Relaxed crystal structures

LaGaBr (P-3m1), relaxed in r2SCAN+rVV10:
{"group": "P-3m1", "cell": {"a": 4.28, "c": 11.037}, "sites": [["La", "2c", 0, 0, 0.3037], ["Ga", "2d", "1/3", "2/3", 0.5295], ["Br", "2d", "1/3", "2/3", 0.1367]]}

LaGa4 (I4/mmm), relaxed in r2SCAN+rVV10:
{"group": "I4/mmm", "cell": {"a": 4.471, "c": 10.076}, "sites": [["La", "2a", 0, 0, 0], ["Ga", "4d", 0, 0.5, 0.25], ["Ga", "4e", 0, 0, 0.3782]]}

GaBr (P-3m1), relaxed in r2SCAN+rVV10:
{"group": "P-3m1", "cell": {"a": 3.899, "c": 8.762}, "sites": [["Ga", "2d", "1/3", "2/3", 0.0695], ["Br", "2d", "1/3", "2/3", 0.3274]]}

La3Ga (Pm-3m), relaxed in r2SCAN+rVV10:
{"group": "Pm-3m", "cell": {"a": 4.897}, "sites": [["La", "3c", 0, 0.5, 0.5], ["Ga", "1a", 0, 0, 0]]}
